Relaxed point defects in Zn2GaPN4 (I-4)

Each is one defect in a periodic cell, named by the atoms that it adds and removes. Nearby atoms may have rearranged, and its site needn't be the most stable one. Unless it was free, the lattice is the bulk crystal's, which may come from another functional.

Cu in place of one Ga atom (CuGa9N40P10Zn20, charge +1, atomic moments summing to 2.5 μB), relaxed in HSE06:
80
Lattice="-4.4714 0 8.479 -8.9427 4.4714 0 -6.707 -6.707 -4.2395" pbc="T T T"
N -8.036 -5.711 -3.096
N -9.85 -3.226 -3.081
N -12.512 -1.246 -3.08
Zn -11.176 -4.471 -2.125
Zn -6.731 -4.464 -2.125
P -13.402 -2.257 -2.142
P -8.942 -2.235 -2.121
Zn -11.171 0.002 -2.12
N -9.922 -5.803 -1.162
N -12.43 -3.139 -1.157
N -7.954 -3.142 -1.157
N -14.395 -1.317 -1.186
N -9.93 -1.327 -1.163
N -5.458 -1.332 -1.159
N -12.426 1.321 -1.155
Zn -8.94 -4.471 -0.011
Cu -15.646 -2.236 -0.007
Ga -11.171 -2.23 -0.004
Ga -6.707 -2.234 0.001
Zn -13.409 -0.001 0.007
Zn -8.941 -0.001 -0.001
Zn -4.476 -0.008 -0.003
Ga -11.17 2.231 -0.007
Ga -6.711 2.219 -0.003
N -10.267 -3.486 1.148
N -7.61 3.476 1.148
N -14.725 -3.484 1.187
N -5.798 -3.491 1.158
N -16.567 -0.984 1.187
N -12.074 -0.979 1.155
N -7.609 -0.988 1.158
N -3.133 -0.993 1.158
N -10.262 0.998 1.166
N -5.793 0.986 1.161
P -11.177 -4.472 2.105
Zn -17.891 -2.261 2.121
Zn -13.401 -2.205 2.117
Zn -8.944 -2.229 2.113
Zn -4.466 -2.237 2.125
P -15.628 0.012 2.14
P -11.169 0.006 2.124
P -6.701 -0.005 2.119
P -2.243 0.021 2.094
Zn -8.915 2.228 2.117
N -10.186 -5.379 3.07
N -16.642 -3.57 3.087
N -12.167 -3.56 3.063
N -7.7 -3.57 3.076
N -14.651 -0.901 3.091
N -10.187 -0.906 3.083
N -5.713 -0.913 3.079
N -12.16 0.913 3.083
N -7.69 0.902 3.082
N -10.193 3.555 3.05
Ga -13.411 -4.457 4.23
Ga -8.95 -4.472 4.237
Zn -15.641 -2.238 4.235
Zn -11.176 -2.237 4.236
Zn -6.703 -2.23 4.245
Ga -8.938 -0.004 4.239
Ga -4.47 -0.004 4.235
Zn -11.177 2.239 4.247
Zn -6.707 2.233 4.228
Ga -13.4 0.005 4.251
N -9.853 -3.234 5.404
N -12.503 -1.254 5.397
N -8.04 -1.256 5.398
N -14.319 1.248 5.396
N -5.379 1.248 5.387
N -9.844 1.255 5.393
N -12.506 3.223 5.395
P -8.942 -2.242 6.362
Zn -11.182 -0.008 6.359
Zn -6.702 -0.006 6.353
P -13.413 2.234 6.357
P -8.959 2.225 6.375
N -12.424 1.324 7.315
N -7.949 1.332 7.312
N -14.402 3.141 7.315
Zn -4.47 -0.002 8.468

Cu in place of one Ga atom (CuGa9N40P10Zn20, atomic moments summing to 1.7 μB), relaxed in HSE06:
80
Lattice="-4.4714 0 8.479 -8.9427 4.4714 0 -6.707 -6.707 -4.2395" pbc="T T T"
N -8.042 -5.713 -3.11
N -9.844 -3.225 -3.081
N -12.505 -1.249 -3.09
Zn -11.176 -4.47 -2.118
Zn -6.724 -4.477 -2.133
P -13.419 -2.242 -2.144
P -8.938 -2.239 -2.119
Zn -11.176 -0.003 -2.124
N -9.921 -5.806 -1.169
N -12.434 -3.137 -1.165
N -7.953 -3.148 -1.155
N -14.421 -1.321 -1.218
N -9.929 -1.331 -1.162
N -5.464 -1.336 -1.16
N -12.433 1.317 -1.159
Zn -8.916 -4.501 -0.001
Zn -13.437 -4.445 0.003
Cu -15.647 -2.249 0
Ga -11.177 -2.238 -0.005
Ga -6.706 -2.243 0.004
Zn -13.437 -0.027 -0.008
Zn -8.94 -0.003 -0.003
Zn -4.48 -0.007 -0.003
Ga -11.18 2.229 -0.008
Ga -6.707 2.221 0
N -10.262 -3.491 1.146
N -3.146 -0.991 1.144
N -7.608 3.476 1.137
N -14.727 -3.465 1.223
N -5.799 -3.494 1.164
N -16.554 -1.006 1.214
N -12.082 -0.985 1.155
N -7.609 -0.989 1.16
N -10.268 0.987 1.152
N -5.797 0.984 1.163
P -11.175 -4.471 2.11
Zn -17.875 -2.254 2.127
Zn -13.413 -2.216 2.123
Zn -8.942 -2.236 2.116
Zn -4.467 -2.238 2.119
P -15.637 -0.001 2.144
P -11.173 0.004 2.116
P -6.704 0 2.124
P -2.232 0.006 2.089
Zn -8.928 2.24 2.11
N -10.176 3.565 3.019
N -10.187 -5.378 3.073
N -16.639 -3.574 3.1
N -12.158 -3.561 3.072
N -7.694 -3.559 3.086
N -14.646 -0.895 3.106
N -10.186 -0.904 3.079
N -5.715 -0.908 3.083
N -12.153 0.916 3.083
N -7.694 0.908 3.082
Ga -13.413 -4.462 4.225
Ga -8.946 -4.471 4.236
Zn -15.64 -2.237 4.238
Zn -11.175 -2.235 4.234
Zn -6.705 -2.229 4.246
Ga -8.942 0.004 4.242
Ga -4.466 0.004 4.235
Zn -11.148 2.265 4.232
Ga -13.395 0.01 4.25
N -9.85 -3.223 5.393
N -12.5 -1.25 5.402
N -8.039 -1.247 5.402
N -14.316 1.249 5.398
N -9.841 1.261 5.399
N -5.381 1.253 5.388
N -12.502 3.226 5.395
P -8.945 -2.241 6.358
Zn -11.172 0.001 6.355
Zn -6.705 0.001 6.357
P -13.409 2.236 6.356
P -8.941 2.24 6.379
N -12.423 1.325 7.316
N -7.954 1.319 7.327
N -14.403 3.138 7.313
Zn -4.471 -0.001 8.467

Cu in place of one Ga atom (CuGa9N40P10Zn20, charge -1, atomic moments summing to 0.9 μB), relaxed in HSE06:
80
Lattice="-4.4714 0 8.479 -8.9427 4.4714 0 -6.707 -6.707 -4.2395" pbc="T T T"
N -8.04 -5.728 -3.105
N -9.839 -3.23 -3.085
N -12.484 -1.254 -3.105
Zn -11.168 -4.477 -2.116
Zn -6.715 -4.493 -2.125
P -13.411 -2.229 -2.142
P -8.937 -2.242 -2.124
Zn -11.176 -0.006 -2.129
N -9.916 -5.814 -1.17
N -12.424 -3.141 -1.171
N -7.95 -3.147 -1.163
N -14.398 -1.307 -1.232
N -9.927 -1.335 -1.163
N -5.465 -1.341 -1.161
N -12.427 1.32 -1.164
Cu -15.644 -2.235 -0.063
Zn -13.432 -4.456 0.003
Zn -8.91 -4.499 0.006
Ga -11.182 -2.241 -0.003
Ga -6.703 -2.25 0.003
Zn -13.447 -0.029 -0.012
Zn -8.936 -0.007 -0.002
Zn -4.479 -0.017 0.004
Ga -11.178 2.226 -0.005
Ga -6.69 2.228 -0.005
N -3.151 -0.999 1.142
N -10.271 0.972 1.145
N -7.594 3.477 1.134
N -14.705 -3.53 1.206
N -10.27 -3.485 1.151
N -5.795 -3.479 1.169
N -12.092 -0.993 1.156
N -7.605 -0.993 1.159
N -16.574 -0.948 1.212
N -5.796 0.981 1.164
P -11.171 -4.473 2.117
Zn -17.83 -2.237 2.105
Zn -13.455 -2.237 2.095
Zn -8.937 -2.246 2.123
Zn -4.465 -2.243 2.118
P -15.665 0.007 2.131
P -11.178 -0.005 2.112
P -6.701 -0.004 2.123
P -2.223 -0.019 2.099
Zn -8.924 2.246 2.116
N -10.179 3.531 3.01
N -10.18 -5.375 3.079
N -16.621 -3.588 3.088
N -12.163 -3.568 3.076
N -7.679 -3.528 3.114
N -14.657 -0.889 3.094
N -10.187 -0.911 3.075
N -5.708 -0.905 3.087
N -12.153 0.906 3.082
N -7.694 0.899 3.076
Ga -13.413 -4.479 4.227
Ga -8.932 -4.467 4.236
Zn -20.108 -2.236 4.231
Zn -15.635 -2.243 4.221
Zn -11.18 -2.242 4.23
Ga -13.404 0.003 4.237
Ga -8.941 0 4.239
Ga -4.451 0.001 4.24
Zn -11.133 2.258 4.229
Zn -6.694 -2.222 4.258
N -9.845 -3.217 5.388
N -12.503 -1.25 5.397
N -8.033 -1.242 5.407
N -14.304 1.248 5.403
N -9.84 1.238 5.403
N -5.365 1.242 5.394
N -12.488 3.222 5.402
P -8.942 -2.24 6.355
Zn -11.168 -0.003 6.351
Zn -6.698 0.005 6.366
P -13.397 2.235 6.36
P -8.91 2.225 6.363
N -12.415 1.321 7.321
N -7.959 1.29 7.349
N -14.394 3.134 7.318

Cu in place of one Ga atom (CuGa9N40P10Zn20, charge -2), relaxed in HSE06:
80
Lattice="-4.4714 0 8.479 -8.9427 4.4714 0 -6.707 -6.707 -4.2395" pbc="T T T"
N -8.058 -5.739 -3.103
N -14.292 -3.211 -3.104
N -9.836 -3.227 -3.09
N -12.452 -1.259 -3.137
Zn -11.172 -4.472 -2.121
Zn -6.72 -4.548 -2.087
P -13.396 -2.199 -2.14
P -8.938 -2.243 -2.125
Zn -11.186 -0.005 -2.132
N -14.33 -1.267 -1.25
N -9.942 -5.808 -1.18
N -12.406 -3.138 -1.183
N -7.953 -3.149 -1.166
N -9.924 -1.332 -1.161
N -5.478 -1.342 -1.168
N -12.424 1.332 -1.164
Zn -8.909 -4.518 -0.002
Zn -13.438 -4.432 -0.007
Ga -6.71 -2.252 0.001
Cu -15.64 -2.234 -0.002
Ga -11.184 -2.24 -0.003
Zn -13.455 -0.034 -0.005
Zn -8.945 0.003 0.008
Zn -4.501 -0.016 -0.003
Ga -11.187 2.234 0.006
Ga -6.697 2.242 -0.001
N -3.189 -0.992 1.121
N -14.678 -3.555 1.231
N -10.274 -3.483 1.153
N -5.801 -3.467 1.173
N -12.087 -0.99 1.159
N -7.612 -0.991 1.159
N -16.611 -0.918 1.24
N -10.274 0.98 1.153
N -5.811 0.984 1.161
P -11.175 -4.47 2.122
Zn -17.807 -2.245 2.083
Zn -13.482 -2.223 2.067
Zn -8.943 -2.249 2.127
Zn -4.467 -2.24 2.116
P -15.679 0.016 2.13
P -11.181 0 2.115
P -6.711 0.002 2.124
P -2.244 -0.039 2.106
Zn -8.924 2.313 2.161
N -10.253 3.504 3.001
N -10.187 -5.373 3.083
N -16.62 -3.597 3.088
N -12.165 -3.564 3.078
N -7.679 -3.508 3.127
N -14.661 -0.877 3.09
N -10.19 -0.908 3.079
N -5.717 -0.897 3.09
N -12.161 0.902 3.084
N -7.701 0.908 3.074
Ga -13.412 -4.484 4.226
Ga -8.931 -4.469 4.236
Zn -20.109 -2.229 4.243
Zn -15.626 -2.247 4.199
Zn -11.183 -2.247 4.234
Ga -13.411 0.004 4.235
Ga -8.945 0.009 4.238
Ga -4.456 0.008 4.243
Zn -11.135 2.272 4.238
Zn -6.696 -2.213 4.266
N -9.846 -3.215 5.388
N -12.507 -1.247 5.398
N -8.037 -1.232 5.41
N -9.846 1.233 5.408
N -5.37 1.247 5.396
N -14.307 1.251 5.407
N -12.5 3.226 5.408
Zn -11.175 0.002 6.349
P -8.946 -2.24 6.354
Zn -6.702 0.013 6.373
P -13.403 2.24 6.365
P -8.904 2.221 6.36
N -12.42 1.326 7.326
N -14.398 3.137 7.325
N -7.967 1.281 7.361

Cu in place of one Ga atom (CuGa9N40P10Zn20, charge +2, atomic moments summing to 3.3 μB), loosely relaxed in HSE06:
80
Lattice="-4.4714 0 8.479 -8.9427 4.4714 0 -6.707 -6.707 -4.2395" pbc="T T T"
N -8.021 -5.712 -3.088
N -9.856 -3.228 -3.072
N -12.513 -1.246 -3.086
P -13.399 -2.26 -2.16
Zn -11.175 -4.475 -2.124
Zn -6.74 -4.448 -2.125
P -8.945 -2.233 -2.117
Zn -11.17 0.003 -2.121
N -9.916 -5.805 -1.165
N -12.443 -3.128 -1.152
N -7.957 -3.14 -1.153
N -14.396 -1.334 -1.183
N -9.931 -1.324 -1.164
N -5.459 -1.33 -1.16
N -12.427 1.318 -1.157
Zn -8.946 -4.469 -0.014
Cu -15.646 -2.238 0.003
Ga -11.163 -2.224 -0.002
Ga -6.71 -2.227 0.002
Zn -13.403 0.012 0.015
Zn -8.943 0.001 0
Zn -4.481 -0.009 0.002
Ga -11.169 2.229 -0.009
Ga -6.714 2.216 -0.006
N -10.267 -3.484 1.147
N -7.617 3.479 1.147
N -14.728 -3.485 1.193
N -5.801 -3.497 1.15
N -16.557 -0.988 1.182
N -12.076 -0.977 1.154
N -7.61 -0.983 1.16
N -3.127 -0.989 1.153
N -10.261 1 1.168
N -5.794 0.993 1.168
P -11.177 -4.474 2.099
Zn -17.901 -2.269 2.123
Zn -13.388 -2.199 2.125
Zn -8.946 -2.225 2.111
Zn -4.464 -2.231 2.127
P -15.625 0.015 2.141
P -11.168 0.009 2.124
P -6.702 -0.003 2.124
P -2.24 0.018 2.092
Zn -8.913 2.221 2.116
N -10.184 -5.378 3.064
N -16.642 -3.564 3.091
N -12.169 -3.564 3.062
N -7.697 -3.57 3.072
N -14.651 -0.907 3.084
N -10.188 -0.906 3.085
N -5.712 -0.914 3.074
N -12.162 0.914 3.08
N -7.691 0.904 3.088
N -10.189 3.556 3.051
Ga -13.41 -4.457 4.233
Ga -8.947 -4.472 4.231
Zn -15.639 -2.237 4.24
Zn -11.177 -2.239 4.235
Zn -6.702 -2.229 4.244
Ga -8.937 -0.007 4.24
Ga -4.472 -0.008 4.234
Zn -11.179 2.235 4.25
Zn -6.703 2.228 4.228
Ga -13.396 0.006 4.252
N -9.853 -3.24 5.408
N -12.506 -1.258 5.396
N -8.042 -1.26 5.398
N -14.322 1.245 5.391
N -5.38 1.245 5.385
N -9.838 1.264 5.395
N -12.506 3.221 5.39
P -13.414 2.231 6.348
P -8.941 -2.241 6.365
Zn -11.185 -0.014 6.36
Zn -6.704 -0.004 6.352
P -8.96 2.222 6.392
N -12.423 1.321 7.308
N -7.949 1.331 7.323
N -14.401 3.138 7.309
Zn -4.472 -0.004 8.452

Cu in place of one Ga atom (CuGa9N40P10Zn20, charge +4), loosely relaxed in HSE06:
80
Lattice="-4.4714 0 8.479 -8.9427 4.4714 0 -6.707 -6.707 -4.2395" pbc="T T T"
N -8.067 -5.702 -3.137
N -9.879 -3.25 -3.096
Zn -11.25 -4.38 -2.188
Zn -6.734 -4.353 -2.237
P -13.409 -2.212 -2.201
Zn -11.191 -0.014 -2.169
P -8.972 -2.243 -2.14
N -14.347 -1.186 -1.373
N -7.983 -3.156 -1.184
N -12.469 -3.085 -1.159
N -5.481 -1.375 -1.163
N -9.953 -1.33 -1.19
N -12.412 1.327 -1.193
N -9.896 -5.854 -1.126
Cu -15.559 -1.381 -0.106
Ga -11.156 2.214 -0.059
Zn -8.979 -4.416 0.009
Ga -6.743 -2.263 -0.009
Ga -11.182 -2.197 -0.012
Zn -4.577 -0.07 -0.028
Zn -13.368 0.049 -0.034
Zn -8.962 -0.039 -0.023
Ga -6.746 2.194 0.008
N -15.709 -3.126 0.322
N -10.307 -3.463 1.136
N -5.844 -3.53 1.125
N -7.615 -0.995 1.148
N -12.055 -0.916 1.123
N -14.939 -3.468 1.183
N -3.145 -1.036 1.157
N -5.786 0.978 1.18
N -10.255 1.053 1.177
N -7.654 3.471 1.154
N -16.694 -0.928 1.267
P -2.515 0.229 1.843
Zn -8.764 2.047 1.961
P -11.192 -4.457 2.092
Zn -4.519 -2.298 2.131
Zn -17.919 -2.235 2.13
Zn -8.953 -2.239 2.111
P -6.69 -0.054 2.118
P -11.157 0.037 2.119
Zn -13.304 -2.072 2.164
P -15.699 0.029 2.16
N -12.217 -3.529 3.008
N -10.233 -5.35 3.081
N -16.659 -3.637 3.094
N -7.695 -3.521 3.113
N -14.677 -0.918 3.055
N -10.189 -0.893 3.057
N -5.696 -0.946 3.069
N -12.164 0.934 3.08
N -7.666 0.863 3.106
Zn -6.511 2.131 4.069
Ga -8.955 -4.457 4.212
Ga -13.441 -4.387 4.155
Zn -15.644 -2.244 4.193
Zn -11.175 -2.219 4.198
Ga -8.93 -0.069 4.229
Ga -13.44 -0.005 4.239
Zn -6.702 -2.237 4.268
Ga -4.486 -0.061 4.253
Zn -11.279 2.043 4.431
N -9.845 -3.192 5.344
N -16.968 -1.274 5.307
N -12.542 -1.287 5.351
N -8.025 -1.248 5.405
N -9.878 1.118 5.433
N -14.31 1.243 5.392
N -5.387 1.232 5.382
N -12.491 3.215 5.413
P -8.941 -2.241 6.336
Zn -6.69 -0.043 6.33
Zn -11.262 -0.124 6.388
P -13.419 2.212 6.367
P -9.086 2.009 6.5
N -12.43 1.296 7.319
N -7.951 1.259 7.338
N -14.393 3.139 7.309
Zn -4.469 -0.006 8.428

Cu in place of one Ga atom (CuGa9N40P10Zn20, charge +3, atomic moments summing to 0.8 μB), loosely relaxed in HSE06:
80
Lattice="-4.4714 0 8.479 -8.9427 4.4714 0 -6.707 -6.707 -4.2395" pbc="T T T"
N -12.489 -1.269 -3.167
N -8.073 -5.692 -3.141
N -9.88 -3.243 -3.09
Zn -11.267 -4.37 -2.174
Zn -6.723 -4.367 -2.209
P -13.413 -2.196 -2.183
Zn -11.189 -0.013 -2.163
P -8.97 -2.239 -2.135
N -14.36 -1.189 -1.353
N -12.464 -3.085 -1.157
N -7.98 -3.147 -1.179
N -5.475 -1.377 -1.154
N -9.945 -1.323 -1.18
N -12.411 1.327 -1.183
N -9.895 -5.848 -1.13
Cu -15.604 -1.518 -0.097
Ga -11.151 2.216 -0.052
Zn -8.964 -4.418 0.014
Ga -6.734 -2.262 0
Ga -11.182 -2.196 -0.012
Zn -13.398 0.039 -0.036
Zn -8.959 -0.022 -0.003
Zn -4.579 -0.038 -0.049
Ga -6.743 2.21 0.003
N -15.703 -3.325 0.105
N -14.916 -3.657 1.052
N -10.3 -3.458 1.14
N -5.833 -3.513 1.14
N -12.054 -0.908 1.122
N -7.61 -0.99 1.153
N -3.148 -1.028 1.155
N -5.789 0.985 1.179
N -10.244 1.069 1.198
N -7.65 3.483 1.159
N -16.692 -0.934 1.266
P -2.519 0.237 1.838
Zn -8.769 2.101 2.037
P -11.189 -4.455 2.094
Zn -4.517 -2.292 2.136
Zn -17.909 -2.235 2.131
Zn -8.946 -2.237 2.116
Zn -13.328 -2.088 2.129
P -15.695 0.021 2.144
P -11.155 0.041 2.123
P -6.691 -0.041 2.126
N -12.219 -3.519 3.002
N -14.669 -0.923 3.047
N -10.235 -5.341 3.09
N -16.662 -3.622 3.082
N -7.687 -3.525 3.114
N -10.188 -0.891 3.062
N -5.692 -0.937 3.073
N -12.157 0.94 3.088
N -7.658 0.861 3.117
Ga -8.949 -4.455 4.218
Ga -13.448 -4.376 4.151
Zn -15.651 -2.245 4.187
Zn -11.178 -2.219 4.202
Ga -8.935 -0.058 4.242
Ga -13.435 -0.006 4.234
Zn -6.589 2.19 4.154
Zn -6.701 -2.232 4.264
Ga -4.487 -0.047 4.255
Zn -11.24 2.067 4.423
N -9.843 -3.188 5.348
N -12.54 -1.282 5.357
N -8.021 -1.246 5.411
N -14.31 1.243 5.39
N -5.377 1.238 5.383
N -12.489 3.217 5.407
N -9.905 1.088 5.466
P -8.937 -2.241 6.342
Zn -6.694 -0.024 6.338
Zn -11.262 -0.116 6.396
P -13.418 2.217 6.362
P -9.066 2.057 6.451
N -12.439 1.305 7.325
N -7.957 1.283 7.332
N -14.394 3.144 7.306
Zn -4.466 -0.004 8.434
